Relaxed structures: In0.1875Ga0.8125N/Al0.875Ga0.125N on Al0.1875Ga0.8125N(10−10)

Each layer is strained to the substrate's lattice, and an alloy is one quasirandom cell.

Bulk In0.1875Ga0.8125N, strained in its (10-10) plane (13 Ga, 3 In and 16 N atoms), relaxed in r2SCAN+rVV10:
32
Lattice="10.284 0 0 0 6.334 0 0 -3.167 5.743" pbc="T T T"
N 0.519 1.564 0.816
N 0.519 4.769 0.816
Ga 3.917 1.587 0.926
N 5.854 1.584 0.919
Ga 8.912 1.573 0.933
Ga 3.917 4.745 0.926
N 5.854 4.75 0.918
Ga 8.912 4.76 0.933
N 3.331 3.166 1.811
In 1.289 0 1.933
N 3.408 -0.001 1.945
Ga 6.405 0.001 1.931
In 1.226 3.167 1.911
Ga 6.456 3.167 1.906
N 8.392 3.167 1.941
N 8.346 0 1.954
N 5.805 0 3.82
Ga 8.952 0.001 3.835
In 3.858 3.167 3.828
N 5.96 3.167 3.799
Ga 8.952 3.168 3.843
N 0.592 0 3.908
Ga 3.865 0 3.861
N 0.617 3.167 3.92
Ga 1.226 -1.568 4.814
Ga 6.447 -1.573 4.786
N 8.359 -1.576 4.799
Ga 1.226 1.568 4.814
Ga 6.447 1.574 4.786
N 8.359 1.578 4.799
N 3.17 -1.49 4.879
N 3.169 1.491 4.879

Bulk Al0.875Ga0.125N, strained in its (10-10) plane (14 Al, 2 Ga and 16 N atoms), relaxed in r2SCAN+rVV10:
32
Lattice="10.284 0 0 0 6.334 0 0 -3.167 5.321" pbc="T T T"
N 0.645 1.583 0.902
Al 3.85 1.584 0.889
N 5.785 1.584 0.901
Al 8.992 1.583 0.891
Ga 9.012 4.75 0.901
N 0.714 4.75 0.905
Al 3.839 4.751 0.893
N 5.769 4.751 0.941
Al 1.293 0.007 1.772
N 3.219 0.005 1.758
Al 6.411 0.002 1.771
N 8.339 0.034 1.779
N 8.339 3.132 1.779
Al 1.293 3.16 1.772
N 3.219 3.162 1.758
Al 6.41 3.165 1.771
N 5.763 -0.038 3.545
Al 9.004 -0.006 3.548
N 5.763 3.205 3.545
Al 9.005 3.173 3.548
N 0.653 -0.002 3.56
Al 3.841 -0.004 3.551
N 0.653 3.169 3.56
Al 3.841 3.171 3.551
Al 1.28 -1.583 4.431
N 3.209 -1.583 4.421
Al 6.421 -1.583 4.432
N 8.363 -1.584 4.418
Al 1.29 1.583 4.423
N 3.223 1.584 4.416
Ga 6.42 1.584 4.425
N 8.401 1.583 4.38

A superlattice of the two layers (28 Al, 30 Ga, 6 In and 64 N atoms), relaxed in r2SCAN:
128
Lattice="10.284 0 0 0 6.334 0 0 0 22.128" pbc="T T T"
N 0.55 1.562 0.746
N 0.564 4.771 0.755
Ga 3.931 1.566 0.908
N 5.882 1.581 0.942
Ga 8.932 1.571 0.943
Ga 3.918 4.767 0.915
N 5.86 4.75 0.995
Ga 8.945 4.763 0.961
N 3.342 3.162 1.772
In 1.294 0.004 1.913
In 1.232 3.161 1.881
Ga 6.478 3.161 1.935
N 3.416 0.004 1.959
Ga 6.427 0.005 1.964
N 8.38 0.002 1.977
N 8.426 3.165 1.96
N 5.833 0.002 3.842
In 3.874 3.166 3.8
N 5.979 3.164 3.819
N 0.627 0 3.906
Ga 3.892 0.001 3.866
Ga 8.987 0.001 3.851
N 0.657 3.166 3.911
Ga 8.989 3.166 3.856
Ga 1.263 1.568 4.823
Ga 6.475 1.575 4.798
N 8.39 1.578 4.808
Ga 1.263 4.765 4.822
Ga 6.475 4.758 4.794
N 8.39 4.755 4.808
N 3.203 1.496 4.879
N 3.204 4.838 4.878
N 0.558 1.6 6.577
N 0.557 4.734 6.576
Ga 3.941 1.579 6.673
N 5.879 1.582 6.666
Ga 8.948 1.592 6.677
Ga 8.947 4.741 6.68
Ga 3.942 4.755 6.673
N 5.881 4.752 6.666
N 3.358 0 7.569
Ga 6.483 0.001 7.647
In 1.253 0 7.693
N 8.424 0.002 7.683
In 1.311 3.167 7.71
N 3.429 3.167 7.687
Ga 6.433 3.166 7.666
N 8.378 3.164 7.691
N 5.992 0.006 9.53
N 5.84 3.162 9.543
In 3.885 0.005 9.591
Ga 8.975 0.006 9.581
Ga 3.894 3.165 9.596
Ga 8.973 3.161 9.567
N 0.644 0 9.724
N 0.613 3.167 9.701
Ga 6.47 1.596 10.524
Ga 6.456 4.739 10.512
N 8.388 4.743 10.511
Ga 1.252 1.604 10.622
N 8.409 1.591 10.563
N 3.194 1.691 10.629
N 3.206 4.645 10.622
Ga 1.267 4.73 10.612
Al 3.832 1.605 12.386
N 5.753 1.585 12.366
Al 8.977 1.586 12.368
Al 3.831 4.73 12.384
N 5.759 4.749 12.356
Ga 8.983 4.748 12.361
N 0.608 1.587 12.458
N 0.666 4.748 12.454
N 3.2 0.002 13.225
N 8.308 0.034 13.241
N 8.307 3.133 13.246
Al 6.389 3.169 13.23
Al 6.386 6.333 13.225
Al 1.273 0.006 13.274
Al 1.274 3.162 13.286
N 3.197 3.166 13.269
Al 3.818 3.173 15.047
N 5.74 3.208 15.011
Al 8.974 3.174 15.023
Al 3.815 6.329 15.028
N 5.737 6.293 15.006
Al 8.975 6.328 15.019
N 0.622 3.169 15.057
N 0.626 6.333 15.05
Al 1.262 1.584 15.903
N 3.2 1.581 15.899
Ga 6.394 1.583 15.901
N 8.373 1.583 15.858
Al 1.25 4.751 15.912
N 3.182 4.753 15.905
Al 6.394 4.752 15.909
N 8.333 4.752 15.894
N 0.685 1.584 17.694
Al 3.813 1.583 17.697
N 5.743 1.584 17.746
Ga 8.981 1.584 17.707
N 0.613 4.75 17.69
Al 3.825 4.751 17.692
N 5.758 4.75 17.705
Al 8.959 4.75 17.693
Al 1.265 3.176 18.55
Al 1.264 6.326 18.545
N 3.195 3.173 18.562
Al 6.378 3.171 18.59
N 8.307 3.205 18.592
N 3.194 6.329 18.555
Al 6.38 6.331 18.587
N 8.306 6.296 18.588
N 0.622 0.001 20.309
Al 3.815 0.002 20.346
N 0.627 3.166 20.319
N 5.732 0.035 20.372
Al 8.982 0.001 20.359
N 5.73 3.132 20.377
Al 3.812 3.164 20.362
Al 8.983 3.166 20.364
Al 1.248 1.577 21.171
N 3.179 1.571 21.209
N 8.314 1.582 21.202
Al 1.248 4.756 21.175
N 3.186 4.762 21.209
N 8.37 4.752 21.221
Al 6.41 1.582 21.251
Ga 6.415 4.752 21.256
